Relaxed surfaces of PtAu (P4/nmm)

Miller indices refer to the conventional cell with roughly a = 2.8 Å, c = 8.2 Å. A slab's termination, or an adsorbate's site, needn't be the most stable one. Unless it was free, the lattice is the bulk crystal's, which may come from another functional.

A (001) slab (4 Au and 4 Pt atoms), relaxed in RPBE:
8
Lattice="2.8652 0 0 0 2.8652 0 0 0 28.7097" pbc="T T F"
Au 2.149 2.149 7.135
Pt 0.716 0.716 9.216
Pt 2.149 2.149 11.159
Au 0.716 0.716 13.254
Au 2.149 2.149 15.456
Pt 0.716 0.716 17.55
Pt 2.149 2.149 19.494
Au 0.716 0.716 21.575

A (001) slab with O added as an adsorbate (20 Au, 1 O and 20 Pt atoms), relaxed in RPBE with the first 20 atoms held:
41
Lattice="2.8652 5.7304 0 -5.7304 2.8652 0 0 0 28.7097" pbc="T T F"
Au -3.582 2.149 5.885
Au -0.716 2.149 5.885
Au -3.582 5.014 5.885
Au -0.716 5.014 5.885
Au 2.149 5.014 5.885
Pt -5.014 3.582 7.966
Pt -2.149 3.582 7.966
Pt 0.716 3.582 7.966
Pt -2.149 6.447 7.966
Pt 0.716 6.447 7.966
Pt -3.582 2.149 9.909
Pt -0.716 2.149 9.909
Pt -3.582 5.014 9.909
Pt -0.716 5.014 9.909
Pt 2.149 5.014 9.909
Au -5.014 3.582 12.004
Au -2.149 3.582 12.004
Au 0.716 3.582 12.004
Au -2.149 6.447 12.004
Au 0.716 6.447 12.004
Au -3.582 2.148 14.221
Au -0.719 2.148 14.22
Au -3.579 5.015 14.22
Au -0.716 5.015 14.221
Au 2.149 5.014 14.214
Pt -5.02 3.574 16.312
Pt -2.149 3.582 16.319
Pt 0.722 3.589 16.312
Pt -2.149 6.449 16.324
Pt 0.716 6.444 16.324
Pt -0.697 2.137 18.248
Pt -3.601 5.026 18.248
Pt -3.61 2.164 18.262
Pt -0.687 4.999 18.262
Pt 2.149 5.014 18.302
Au -2.149 3.582 20.282
Au -2.126 6.415 20.322
Au 0.694 6.479 20.322
Au -5.03 3.498 20.436
Au 0.732 3.665 20.436
O 0.716 2.149 21.81

A (001) slab with O added as an adsorbate (20 Au, 1 O and 20 Pt atoms), relaxed in RPBE with the first 20 atoms held:
41
Lattice="2.8652 5.7304 0 -5.7304 2.8652 0 0 0 28.7097" pbc="T T F"
Au -3.582 2.149 5.885
Au -0.716 2.149 5.885
Au -3.582 5.014 5.885
Au -0.716 5.014 5.885
Au 2.149 5.014 5.885
Pt -5.014 3.582 7.966
Pt -2.149 3.582 7.966
Pt 0.716 3.582 7.966
Pt -2.149 6.447 7.966
Pt 0.716 6.447 7.966
Pt -3.582 2.149 9.909
Pt -0.716 2.149 9.909
Pt -3.582 5.014 9.909
Pt -0.716 5.014 9.909
Pt 2.149 5.014 9.909
Au -5.014 3.582 12.004
Au -2.149 3.582 12.004
Au 0.716 3.582 12.004
Au -2.149 6.447 12.004
Au 0.716 6.447 12.004
Au -3.582 2.149 14.24
Au -0.718 2.151 14.218
Au -3.583 5.012 14.218
Au -0.714 5.016 14.218
Au 2.151 5.012 14.218
Pt -5.021 3.606 16.321
Pt -2.124 3.589 16.321
Pt 0.716 3.582 16.331
Pt -2.174 6.439 16.321
Pt 0.724 6.422 16.321
Pt -3.582 2.149 18.171
Pt -0.7 2.135 18.296
Pt -3.568 5.03 18.296
Pt -0.73 4.998 18.296
Pt 2.133 5.028 18.296
Au -5.022 3.611 20.358
Au -2.119 3.589 20.358
Au 0.716 3.582 20.378
Au -2.178 6.439 20.358
Au 0.724 6.417 20.358
O -3.582 2.149 21.48

A (001) slab with OH added as an adsorbate (20 Au, 1 H, 1 O and 20 Pt atoms), relaxed in RPBE with the first 20 atoms held:
42
Lattice="2.8652 5.7304 0 -5.7304 2.8652 0 0 0 28.7097" pbc="T T F"
Au -3.582 2.149 5.885
Au -0.716 2.149 5.885
Au -3.582 5.014 5.885
Au -0.716 5.014 5.885
Au 2.149 5.014 5.885
Pt -5.014 3.582 7.966
Pt -2.149 3.582 7.966
Pt 0.716 3.582 7.966
Pt -2.149 6.447 7.966
Pt 0.716 6.447 7.966
Pt -3.582 2.149 9.909
Pt -0.716 2.149 9.909
Pt -3.582 5.014 9.909
Pt -0.716 5.014 9.909
Pt 2.149 5.014 9.909
Au -5.014 3.582 12.004
Au -2.149 3.582 12.004
Au 0.716 3.582 12.004
Au -2.149 6.447 12.004
Au 0.716 6.447 12.004
Au -3.583 2.147 14.221
Au -0.715 2.15 14.222
Au -3.582 5.015 14.22
Au -0.717 5.014 14.214
Au 2.148 5.014 14.22
Pt -5.014 3.58 16.32
Pt -2.14 3.592 16.309
Pt 0.721 3.579 16.324
Pt 0.707 6.436 16.31
Pt -2.153 6.451 16.326
Pt -3.546 2.138 18.253
Pt -0.745 2.16 18.253
Pt -3.558 4.997 18.257
Pt -0.717 5.011 18.299
Pt 2.125 5.034 18.262
Au 0.746 3.526 20.32
Au -5.009 3.58 20.28
Au -2.168 6.501 20.32
Au -2.129 3.689 20.426
Au 0.698 6.341 20.427
O -2.075 2.149 22.068
H -2.967 2.161 22.46

A (001) slab with OH added as an adsorbate (20 Au, 1 H, 1 O and 20 Pt atoms), relaxed in RPBE with the first 20 atoms held:
42
Lattice="2.8652 5.7304 0 -5.7304 2.8652 0 0 0 28.7097" pbc="T T F"
Au -3.582 2.149 5.885
Au -0.716 2.149 5.885
Au -3.582 5.014 5.885
Au -0.716 5.014 5.885
Au 2.149 5.014 5.885
Pt -5.014 3.582 7.966
Pt -2.149 3.582 7.966
Pt 0.716 3.582 7.966
Pt -2.149 6.447 7.966
Pt 0.716 6.447 7.966
Pt -3.582 2.149 9.909
Pt -0.716 2.149 9.909
Pt -3.582 5.014 9.909
Pt -0.716 5.014 9.909
Pt 2.149 5.014 9.909
Au -5.014 3.582 12.004
Au -2.149 3.582 12.004
Au 0.716 3.582 12.004
Au -2.149 6.447 12.004
Au 0.716 6.447 12.004
Au -3.582 2.149 14.23
Au -0.718 2.149 14.219
Au -3.581 5.012 14.219
Au -0.717 5.016 14.219
Au 2.151 5.014 14.219
Pt -5.011 3.599 16.32
Pt -2.131 3.578 16.32
Pt 0.716 3.582 16.321
Pt 0.713 6.429 16.32
Pt -2.167 6.45 16.32
Pt -3.582 2.149 18.24
Pt -0.722 2.145 18.272
Pt -3.578 5.008 18.272
Pt -0.72 5.02 18.272
Pt 2.155 5.018 18.272
Au -5.04 3.641 20.349
Au -2.09 3.607 20.349
Au -2.208 6.421 20.349
Au 0.742 6.388 20.349
Au 0.716 3.582 20.357
O -3.582 2.149 21.787
H -3.582 2.149 22.764
